Relaxed structures from a DFT study of S on N's site at the I2 stacking fault on (0001) in GaN (P63mc)

They can include metastable forms and reference structures, such as a clean host or a free molecule. Learned potentials proposed many of the starting structures, and made any amorphous part.

A guest at one site (Ga120N119S, charge +1), relaxed in r2SCAN:
240
Lattice="9.551 -5.5143 0 0 11.0286 0 -1.5918 -0.9191 25.9299" pbc="T T T"
Ga 0 0.001 -0.002
N 4.776 -2.756 1.945
N 7.96 -2.756 1.949
N 3.184 0.001 1.949
N 6.368 0.001 1.946
N 1.592 2.758 1.949
N 4.776 2.758 1.945
N 7.959 2.759 1.949
N 0 5.515 1.945
N 3.184 5.515 1.946
N 6.368 5.515 1.949
N 1.593 8.273 1.949
N 0 0.001 1.951
Ga 6.367 -3.674 2.577
Ga 1.592 -0.918 2.582
Ga 4.777 -0.919 2.579
Ga 7.96 -0.916 2.579
Ga 0 1.839 2.582
Ga 3.185 1.84 2.577
Ga 6.366 1.838 2.579
Ga 1.592 4.598 2.579
Ga 4.774 4.596 2.579
Ga 7.96 4.596 2.582
Ga 0 7.352 2.577
Ga 3.186 7.353 2.579
N 6.366 -3.674 4.531
N 1.594 -0.919 4.541
N 4.78 -0.92 4.533
N 7.96 -0.915 4.533
N 0.001 1.84 4.541
N 3.188 1.841 4.531
N 6.366 1.837 4.533
N 1.593 4.599 4.533
N 4.774 4.595 4.533
N 7.96 4.596 4.541
N 0.001 7.35 4.531
N 3.188 7.352 4.533
Ga 4.776 -2.756 5.167
Ga 7.954 -2.752 5.157
Ga 0.001 0.001 5.167
Ga 3.192 0.004 5.157
Ga 6.369 0.001 5.167
Ga 1.599 2.762 5.157
Ga 4.778 2.759 5.167
Ga 7.96 2.75 5.157
Ga 0.001 5.514 5.167
Ga 3.185 5.515 5.167
Ga 6.362 5.519 5.157
Ga 1.594 8.265 5.157
N 4.776 -2.756 7.126
N 7.949 -2.748 7.112
N 0.002 0 7.141
N 3.199 0.006 7.112
N 6.369 0 7.125
N 7.959 2.743 7.112
N 1.605 2.766 7.112
N 4.778 2.758 7.126
N 0.002 5.513 7.126
N 3.185 5.515 7.125
N 6.356 5.521 7.112
N 1.595 8.257 7.112
Ga 1.624 -0.936 7.707
Ga 0.002 1.874 7.707
Ga 7.93 4.578 7.707
Ga 6.367 -3.674 7.755
Ga 4.782 -0.92 7.757
Ga 7.96 -0.914 7.757
Ga 3.188 1.84 7.755
Ga 6.366 1.835 7.757
Ga 1.595 4.6 7.757
Ga 4.773 4.595 7.757
Ga 0.002 7.35 7.755
Ga 3.189 7.349 7.757
N 6.37 -3.677 9.718
N 1.627 -0.939 9.671
N 4.779 -0.92 9.717
N 7.961 -0.917 9.717
N 3.185 1.838 9.718
N 6.367 1.837 9.717
N 0.002 1.877 9.671
N 1.594 4.597 9.717
N 4.776 4.594 9.717
N 7.927 4.576 9.671
N 0.002 7.352 9.718
N 3.187 7.351 9.717
Ga 0.002 0 10.021
Ga 7.952 -2.751 10.348
Ga 3.196 0.004 10.348
Ga 6.369 0 10.347
Ga 7.96 2.746 10.348
Ga 1.602 2.764 10.348
Ga 3.186 5.514 10.347
Ga 6.359 5.518 10.348
Ga 1.595 8.26 10.348
Ga 4.775 -2.756 10.353
Ga 4.78 2.758 10.353
Ga 0.002 5.511 10.353
N 4.768 -2.753 12.314
N 7.932 -2.713 12.315
S 0.001 -0.001 12.296
N 3.238 0.001 12.315
N 6.369 -0.001 12.305
N 7.936 2.709 12.315
N 1.622 2.802 12.315
N 4.786 2.762 12.314
N 0.001 5.503 12.314
N 3.185 5.514 12.305
N 6.316 5.516 12.316
N 1.618 8.224 12.315
Ga 3.185 -1.839 12.97
Ga 6.334 -1.808 12.967
Ga 4.821 0.933 12.967
Ga 7.951 0.873 12.967
Ga 0.001 3.675 12.97
Ga 3.22 3.707 12.967
Ga 6.369 3.675 12.97
Ga 1.603 6.387 12.967
Ga 4.733 6.447 12.967
Ga 7.722 -4.458 13.063
Ga 1.832 1.056 13.063
Ga 0.001 8.914 13.063
N 3.181 -1.837 14.917
N 6.358 -1.836 14.919
N 4.784 0.925 14.919
N 7.962 0.908 14.919
N 0 3.672 14.917
N 3.194 3.679 14.919
N 6.371 3.677 14.917
N 1.59 6.422 14.919
N 4.768 6.439 14.919
N 7.932 -4.58 14.962
N 1.62 0.934 14.962
N 0.001 9.157 14.962
Ga 6.334 -3.658 15.611
Ga 1.599 -0.924 15.578
Ga 4.771 -0.912 15.574
Ga 7.955 -0.928 15.574
Ga 0 1.845 15.578
Ga 6.377 1.837 15.574
Ga 3.217 1.857 15.611
Ga 1.597 4.586 15.574
Ga 4.78 4.602 15.574
Ga 7.953 4.59 15.578
Ga 0 7.313 15.611
Ga 3.175 7.351 15.574
N 6.358 -3.672 17.539
N 1.59 -0.919 17.518
N 4.773 -0.917 17.518
N 7.957 -0.923 17.518
N -0.001 1.836 17.518
N 3.192 1.842 17.539
N 6.371 1.838 17.518
N 1.593 4.591 17.518
N 4.777 4.598 17.518
N 7.96 4.595 17.518
N -0.001 7.342 17.539
N 3.179 7.352 17.518
Ga 7.957 -4.595 18.167
Ga 3.182 -1.838 18.167
Ga 6.364 -1.833 18.174
Ga 1.592 0.919 18.167
Ga 4.782 0.918 18.174
Ga 7.955 0.913 18.174
Ga -0.001 3.675 18.167
Ga 3.186 3.682 18.174
Ga 6.368 3.676 18.167
Ga 1.595 6.427 18.174
Ga 4.768 6.433 18.174
Ga -0.001 9.189 18.167
N 7.958 -4.595 20.11
N 3.183 -1.838 20.11
N 6.366 -1.836 20.115
N 1.591 0.919 20.11
N 4.777 0.919 20.115
N 7.957 0.917 20.115
N -0.001 3.676 20.11
N 3.183 3.678 20.115
N 6.366 3.676 20.11
N 1.592 6.432 20.115
N 4.772 6.433 20.115
N -0.001 9.19 20.11
Ga 6.366 -3.676 20.755
Ga 1.59 -0.919 20.755
Ga 4.773 -0.919 20.758
Ga 7.958 -0.92 20.759
Ga -0.001 1.838 20.755
Ga 3.183 1.838 20.755
Ga 6.367 1.839 20.759
Ga 1.59 4.594 20.758
Ga 4.776 4.595 20.759
Ga 7.958 4.595 20.755
Ga -0.001 7.352 20.755
Ga 3.182 7.353 20.758
N 6.366 -3.676 22.701
N 1.59 -0.918 22.7
N 4.774 -0.919 22.703
N 7.958 -0.919 22.703
N -0.001 1.838 22.7
N 3.182 1.839 22.701
N 6.367 1.839 22.703
N 1.59 4.595 22.703
N 4.775 4.596 22.703
N 7.958 4.596 22.7
N -0.001 7.353 22.701
N 3.183 7.353 22.703
Ga 7.958 -4.595 23.341
Ga 3.182 -1.837 23.342
Ga 6.366 -1.838 23.341
Ga 1.591 0.919 23.341
Ga 4.775 0.92 23.341
Ga 7.959 0.92 23.342
Ga -0.001 3.676 23.342
Ga 3.183 3.677 23.341
Ga 6.367 3.677 23.343
Ga 1.59 6.434 23.341
Ga 4.775 6.434 23.342
Ga -0.001 9.191 23.341
N 7.959 -4.595 25.29
N 3.183 -1.837 25.29
N 6.367 -1.838 25.289
N 1.591 0.92 25.29
N 4.775 0.92 25.289
N 7.959 0.92 25.29
N 0 3.676 25.29
N 3.184 3.677 25.289
N 6.367 3.678 25.291
N 1.591 6.435 25.289
N 4.775 6.434 25.29
N -0.001 9.192 25.29
Ga 3.183 -3.675 25.924
Ga 6.367 -3.675 25.927
Ga 1.591 -0.918 25.927
Ga 4.775 -0.918 25.925
Ga -0.001 1.839 25.927
Ga 3.183 1.839 25.924
Ga 6.367 1.839 25.927
Ga -1.592 4.596 25.924
Ga 1.591 4.596 25.925
Ga 4.775 4.596 25.927
Ga 0 7.354 25.927

A guest at one site (Ga120N119S, charge +1), relaxed in r2SCAN:
240
Lattice="9.551 -5.5143 0 0 11.0286 0 -1.5918 -0.9191 25.9299" pbc="T T T"
Ga 4.777 -2.756 0.005
Ga 7.961 -2.757 0.005
Ga 0.002 0.001 0.004
Ga 3.185 0 0.004
Ga 6.368 0 0.003
Ga 1.593 2.757 0.004
Ga 4.776 2.757 0.003
Ga 7.96 2.757 0.005
Ga 0.002 5.514 0.005
Ga 3.184 5.514 0.003
Ga 6.368 5.514 0.005
Ga 1.593 8.272 0.005
N 4.777 -2.756 1.952
N 7.961 -2.757 1.952
N 0.001 0 1.952
N 3.185 0 1.952
N 6.368 0 1.951
N 1.593 2.757 1.952
N 4.776 2.757 1.951
N 7.96 2.757 1.952
N 0.001 5.515 1.952
N 3.184 5.514 1.951
N 6.368 5.514 1.952
N 1.593 8.272 1.952
Ga 6.368 -3.676 2.587
Ga 1.593 -0.919 2.589
Ga 4.777 -0.919 2.589
Ga 7.96 -0.919 2.587
Ga 0.001 1.838 2.589
Ga 3.185 1.838 2.589
Ga 6.368 1.838 2.587
Ga 1.593 4.596 2.589
Ga 4.776 4.595 2.587
Ga 7.96 4.595 2.588
Ga 0.001 7.353 2.587
Ga 3.185 7.353 2.587
N 6.369 -3.676 4.538
N 1.593 -0.919 4.54
N 4.777 -0.919 4.54
N 7.96 -0.919 4.537
N 0.001 1.839 4.54
N 3.185 1.839 4.54
N 6.368 1.838 4.537
N 1.593 4.597 4.54
N 4.776 4.595 4.537
N 7.959 4.595 4.54
N 0.001 7.353 4.538
N 3.185 7.353 4.537
Ga 4.777 -2.759 5.17
Ga 7.959 -2.756 5.171
Ga 0 0 5.171
Ga 3.185 0 5.171
Ga 6.37 0.001 5.17
Ga 1.593 2.758 5.171
Ga 4.778 2.758 5.171
Ga 7.96 2.756 5.17
Ga -0.001 5.516 5.17
Ga 3.186 5.516 5.17
Ga 6.366 5.515 5.17
Ga 1.593 8.27 5.171
N 4.777 -2.761 7.124
N 7.957 -2.755 7.126
N -0.002 -0.001 7.126
N 3.187 -0.001 7.126
N 6.372 0.001 7.124
N 1.593 2.761 7.126
N 4.779 2.759 7.126
N 7.959 2.753 7.124
N -0.002 5.518 7.124
N 3.187 5.518 7.124
N 6.364 5.516 7.124
N 1.593 8.269 7.126
Ga 1.593 -0.922 7.748
Ga 4.785 -0.924 7.744
Ga -0.002 1.84 7.748
Ga 3.187 1.84 7.748
Ga 1.593 4.606 7.744
Ga 7.951 4.591 7.744
Ga 6.368 -3.677 7.759
Ga 7.962 -0.918 7.759
Ga 6.368 1.837 7.759
Ga 4.775 4.596 7.759
Ga -0.001 7.354 7.759
Ga 3.186 7.354 7.759
N 6.371 -3.68 9.718
N 1.592 -0.92 9.707
N 4.795 -0.93 9.698
N 7.965 -0.919 9.718
N 0 1.839 9.707
N 3.185 1.839 9.708
N 6.365 1.835 9.718
N 1.592 4.618 9.698
N 4.771 4.595 9.718
N 7.941 4.585 9.698
N -0.001 7.358 9.718
N 3.186 7.358 9.718
Ga 4.782 -2.76 10.346
Ga 7.96 -2.757 10.347
Ga -0.025 -0.014 10.292
Ga 3.21 -0.014 10.292
Ga 6.373 -0.003 10.346
Ga 1.592 2.787 10.292
Ga 4.776 2.758 10.347
Ga 7.954 2.755 10.346
Ga 0.001 5.521 10.346
Ga 3.184 5.521 10.346
Ga 6.363 5.512 10.346
Ga 1.592 8.272 10.347
N 4.779 -2.756 12.309
N 7.96 -2.757 12.313
N -0.03 -0.017 12.259
N 3.215 -0.017 12.259
N 6.369 -0.003 12.309
N 1.592 2.793 12.259
N 4.776 2.757 12.313
N 7.956 2.758 12.309
N 0.002 5.518 12.309
N 3.182 5.518 12.309
N 6.366 5.512 12.309
N 1.592 8.272 12.313
Ga 1.592 0.919 12.628
Ga 7.95 -4.591 12.941
Ga 3.186 -1.848 12.941
Ga 4.786 0.923 12.941
Ga 7.96 0.92 12.939
Ga -0.007 3.684 12.941
Ga 3.192 3.684 12.941
Ga 4.776 6.434 12.939
Ga -0.002 9.181 12.941
Ga 6.366 -1.837 12.952
Ga 6.369 3.678 12.952
Ga 1.592 6.432 12.952
N 7.907 -4.595 14.909
N 3.211 -1.884 14.909
N 6.359 -1.833 14.913
S 1.592 0.919 14.889
N 4.829 0.919 14.909
N 7.96 0.919 14.897
N -0.026 3.722 14.909
N 3.211 3.722 14.909
N 6.376 3.682 14.913
N 1.592 6.424 14.913
N 4.776 6.434 14.897
N -0.026 9.145 14.909
Ga 6.323 -3.665 15.563
Ga 4.775 -0.918 15.573
Ga 7.928 -0.886 15.563
Ga 6.412 1.85 15.563
Ga 1.592 4.595 15.572
Ga 4.808 4.629 15.563
Ga 7.961 4.596 15.572
Ga -0.012 7.309 15.563
Ga 3.197 7.309 15.563
Ga 1.592 -1.198 15.656
Ga -0.241 1.978 15.656
Ga 3.426 1.978 15.656
N 6.363 -3.674 17.513
N 4.773 -0.917 17.519
N 7.956 -0.915 17.513
N 6.373 1.84 17.513
N 1.592 4.592 17.519
N 4.78 4.599 17.513
N 7.963 4.597 17.519
N -0.001 7.347 17.513
N 3.185 7.347 17.513
N 1.592 -0.951 17.553
N -0.027 1.854 17.553
N 3.212 1.854 17.553
Ga 1.592 0.919 18.146
Ga 7.938 -4.603 18.191
Ga 3.203 -1.853 18.191
Ga 6.368 -1.838 18.167
Ga 4.798 0.911 18.191
Ga 7.96 0.919 18.172
Ga -0.003 3.7 18.191
Ga 3.188 3.7 18.191
Ga 6.367 3.676 18.167
Ga 1.592 6.434 18.167
Ga 4.776 6.434 18.172
Ga -0.018 9.176 18.191
N 7.955 -4.598 20.124
N 3.189 -1.841 20.124
N 6.369 -1.838 20.111
N 1.593 0.919 20.092
N 4.781 0.917 20.124
N 7.96 0.919 20.113
N 0.001 3.682 20.124
N 3.185 3.682 20.124
N 6.367 3.676 20.111
N 1.593 6.435 20.111
N 4.776 6.434 20.113
N -0.004 9.188 20.124
Ga 6.365 -3.674 20.766
Ga 1.593 -0.918 20.756
Ga 4.781 -0.921 20.769
Ga 7.956 -0.917 20.766
Ga 0.002 1.838 20.756
Ga 3.183 1.838 20.756
Ga 6.371 1.841 20.766
Ga 1.593 4.6 20.769
Ga 4.78 4.597 20.766
Ga 7.956 4.593 20.769
Ga 0.001 7.349 20.766
Ga 3.184 7.349 20.766
N 6.367 -3.675 22.707
N 1.593 -0.918 22.699
N 4.777 -0.919 22.708
N 7.959 -0.918 22.707
N 0.002 1.838 22.699
N 3.183 1.838 22.699
N 6.369 1.839 22.707
N 1.593 4.597 22.708
N 4.778 4.596 22.707
N 7.959 4.595 22.709
N 0.001 7.351 22.707
N 3.184 7.351 22.707
Ga 7.961 -4.594 23.348
Ga 3.183 -1.838 23.348
Ga 1.593 0.919 23.347
Ga 4.776 0.92 23.348
Ga 0 3.675 23.348
Ga 3.185 3.675 23.348
Ga 0.002 9.191 23.348
Ga 6.368 -1.838 23.353
Ga 7.96 0.919 23.352
Ga 6.368 3.676 23.353
Ga 1.593 6.434 23.353
Ga 4.776 6.434 23.352
N 7.961 -4.595 25.293
N 3.184 -1.838 25.293
N 6.368 -1.838 25.296
N 1.593 0.919 25.292
N 4.776 0.92 25.293
N 7.96 0.919 25.295
N 0.001 3.676 25.293
N 3.185 3.676 25.293
N 6.368 3.676 25.296
N 1.593 6.434 25.296
N 4.777 6.434 25.295
N 0.002 9.191 25.293

A guest at one site (Ga120N119S, charge +1), relaxed in r2SCAN:
240
Lattice="9.551 -5.5143 0 0 11.0286 0 -1.5918 -0.9191 25.9299" pbc="T T T"
N 4.776 -2.762 1.941
N 7.957 -2.756 1.94
N -0.002 -0.003 1.938
N 3.184 -0.003 1.947
N 6.371 -0.003 1.938
N 1.591 2.757 1.947
N 4.778 2.757 1.947
N 7.963 2.758 1.94
N -0.002 5.515 1.941
N 3.184 5.516 1.938
N 6.371 5.515 1.941
N 1.593 8.267 1.94
Ga 6.368 -3.677 2.575
Ga 1.586 -0.925 2.564
Ga 4.783 -0.925 2.564
Ga 7.96 -0.92 2.575
Ga -0.006 1.834 2.564
Ga 3.184 1.837 2.572
Ga 6.375 1.834 2.564
Ga 1.592 4.602 2.564
Ga 4.777 4.602 2.564
Ga 7.96 4.594 2.575
Ga 0.001 7.351 2.575
Ga 3.184 7.352 2.575
N 6.368 -3.677 4.532
N 1.581 -0.929 4.52
N 4.788 -0.929 4.52
N 7.959 -0.919 4.534
N -0.013 1.832 4.52
N 3.185 1.838 4.544
N 6.382 1.832 4.52
N 1.591 4.61 4.52
N 4.779 4.61 4.52
N 7.961 4.595 4.534
N 0.001 7.352 4.532
N 3.185 7.351 4.534
Ga 3.185 -0.035 5.112
Ga 1.563 2.774 5.112
Ga 4.806 2.774 5.112
Ga 4.777 -2.763 5.164
Ga 7.955 -2.756 5.164
Ga 0.001 -0.001 5.165
Ga 6.368 -0.001 5.165
Ga 7.966 2.759 5.164
Ga -0.004 5.517 5.164
Ga 3.185 5.514 5.165
Ga 6.373 5.517 5.164
Ga 1.592 8.265 5.164
N 4.775 -2.763 7.124
N 7.956 -2.753 7.124
N 0.008 0.004 7.131
N 3.185 -0.037 7.073
N 6.361 0.004 7.131
N 1.561 2.776 7.073
N 4.808 2.775 7.073
N 7.964 2.761 7.124
N -0.005 5.515 7.124
N 3.185 5.506 7.131
N 6.374 5.515 7.124
N 1.594 8.266 7.124
Ga 3.185 1.838 7.433
Ga 6.368 -3.676 7.755
Ga 1.593 -0.929 7.756
Ga 4.777 -0.929 7.756
Ga 7.956 -0.916 7.762
Ga -0.008 1.843 7.756
Ga 6.377 1.843 7.756
Ga 1.585 4.6 7.757
Ga 4.785 4.6 7.757
Ga 7.964 4.598 7.762
Ga 3.185 7.348 7.762
Ga 0.001 7.352 7.755
N 6.368 -3.676 9.712
N 1.572 -0.967 9.722
N 4.797 -0.967 9.722
N 7.948 -0.912 9.72
N -0.051 1.845 9.722
S 3.185 1.838 9.709
N 6.42 1.845 9.722
N 1.561 4.637 9.722
N 4.808 4.638 9.722
N 7.972 4.602 9.72
N 3.185 7.339 9.72
N 0.001 7.353 9.712
Ga 4.785 -2.804 10.371
Ga 7.915 -2.741 10.371
Ga 0.005 0.003 10.371
Ga 6.364 0.002 10.371
Ga 8.005 2.774 10.371
Ga -0.035 5.545 10.371
Ga 3.184 5.51 10.371
Ga 6.405 5.546 10.371
Ga 1.584 8.225 10.371
Ga 3.184 -0.276 10.474
Ga 1.354 2.895 10.474
Ga 5.016 2.896 10.474
N 4.774 -2.768 12.324
N 7.952 -2.75 12.324
N 0.005 0.003 12.319
N 6.363 0.003 12.319
N 7.968 2.765 12.324
N -0.01 5.518 12.324
N 3.184 5.509 12.319
N 6.378 5.518 12.324
N 1.595 8.261 12.324
N 3.184 -0.032 12.372
N 1.564 2.774 12.372
N 4.804 2.774 12.372
Ga 7.966 -4.587 12.976
Ga 3.184 -1.878 13.016
Ga 6.358 -1.837 12.976
Ga 1.585 0.915 12.985
Ga 4.784 0.915 12.986
Ga 7.954 0.927 12.976
Ga -0.034 3.696 13.016
Ga 3.184 3.685 12.985
Ga 6.403 3.697 13.016
Ga 1.589 6.424 12.976
Ga 4.78 6.425 12.976
Ga 0.01 9.192 12.976
N 7.963 -4.593 14.921
N 3.184 -1.85 14.945
N 6.363 -1.837 14.921
N 1.592 0.919 14.926
N 4.775 0.919 14.926
N 7.956 0.922 14.921
N -0.01 3.682 14.945
N 3.184 3.676 14.926
N 6.377 3.682 14.945
N 1.591 6.429 14.921
N 4.776 6.429 14.921
N 0.004 9.192 14.921
Ga 6.367 -3.676 15.571
Ga 1.592 -0.92 15.579
Ga 4.775 -0.92 15.579
Ga 7.949 -0.913 15.582
Ga 0 1.838 15.579
Ga 3.184 1.838 15.577
Ga 6.368 1.838 15.579
Ga 1.591 4.595 15.579
Ga 4.776 4.595 15.579
Ga 7.97 4.601 15.582
Ga 3.184 7.34 15.582
Ga 0 7.352 15.571
N 6.367 -3.677 17.515
N 1.592 -0.92 17.52
N 4.775 -0.92 17.52
N 7.956 -0.918 17.522
N 0 1.837 17.52
N 3.183 1.837 17.519
N 6.367 1.837 17.52
N 1.592 4.594 17.52
N 4.775 4.594 17.52
N 7.962 4.596 17.523
N 3.184 7.348 17.523
N 0 7.352 17.515
Ga 7.959 -4.594 18.165
Ga 3.184 -1.841 18.163
Ga 6.366 -1.84 18.165
Ga 1.592 0.918 18.165
Ga 4.775 0.918 18.164
Ga 7.959 0.92 18.164
Ga -0.001 3.676 18.163
Ga 3.184 3.675 18.164
Ga 6.369 3.676 18.163
Ga 1.59 6.432 18.165
Ga 4.777 6.432 18.164
Ga 0.001 9.189 18.165
N 7.959 -4.596 20.109
N 3.184 -1.84 20.108
N 6.367 -1.84 20.109
N 1.592 0.918 20.109
N 4.775 0.918 20.109
N 7.959 0.918 20.109
N 0 3.675 20.108
N 3.184 3.674 20.109
N 6.368 3.675 20.108
N 1.591 6.432 20.109
N 4.776 6.432 20.109
N 0.001 9.189 20.109
Ga 6.367 -3.678 20.75
Ga 1.592 -0.921 20.749
Ga 4.775 -0.921 20.749
Ga 7.959 -0.92 20.748
Ga 0 1.837 20.749
Ga 3.184 1.837 20.75
Ga 6.367 1.837 20.748
Ga 1.591 4.593 20.749
Ga 4.776 4.593 20.748
Ga 7.96 4.594 20.749
Ga 0 7.351 20.75
Ga 3.184 7.351 20.748
N 6.368 -3.678 22.697
N 1.592 -0.921 22.698
N 4.775 -0.921 22.697
N 7.96 -0.921 22.696
N 0.001 1.836 22.698
N 3.184 1.836 22.698
N 6.367 1.836 22.696
N 1.592 4.593 22.697
N 4.775 4.593 22.696
N 7.96 4.594 22.697
N 0 7.351 22.697
N 3.184 7.351 22.696
Ga 7.96 -4.597 23.334
Ga 3.184 -1.84 23.334
Ga 6.368 -1.84 23.332
Ga 1.592 0.917 23.335
Ga 4.776 0.918 23.334
Ga 7.959 0.917 23.332
Ga 0 3.674 23.334
Ga 3.184 3.674 23.334
Ga 6.368 3.674 23.332
Ga 1.592 6.432 23.332
Ga 4.776 6.431 23.332
Ga 0.001 9.189 23.334
N 7.96 -4.596 25.286
N 3.184 -1.84 25.286
N 6.368 -1.84 25.282
N 1.592 0.917 25.288
N 4.776 0.918 25.286
N 7.96 0.917 25.283
N 0 3.674 25.286
N 3.185 3.674 25.286
N 6.368 3.674 25.282
N 1.592 6.432 25.282
N 4.776 6.432 25.283
N 0.001 9.188 25.286
Ga 6.366 -3.677 25.916
Ga 1.592 -0.921 25.919
Ga 4.777 -0.921 25.914
Ga 7.958 -0.92 25.917
Ga 0 1.837 25.919
Ga 3.185 1.837 25.919
Ga 6.369 1.838 25.916
Ga 1.592 4.595 25.915
Ga 4.778 4.594 25.916
Ga 7.959 4.593 25.915
Ga 0.001 7.349 25.916
Ga 3.184 7.349 25.916
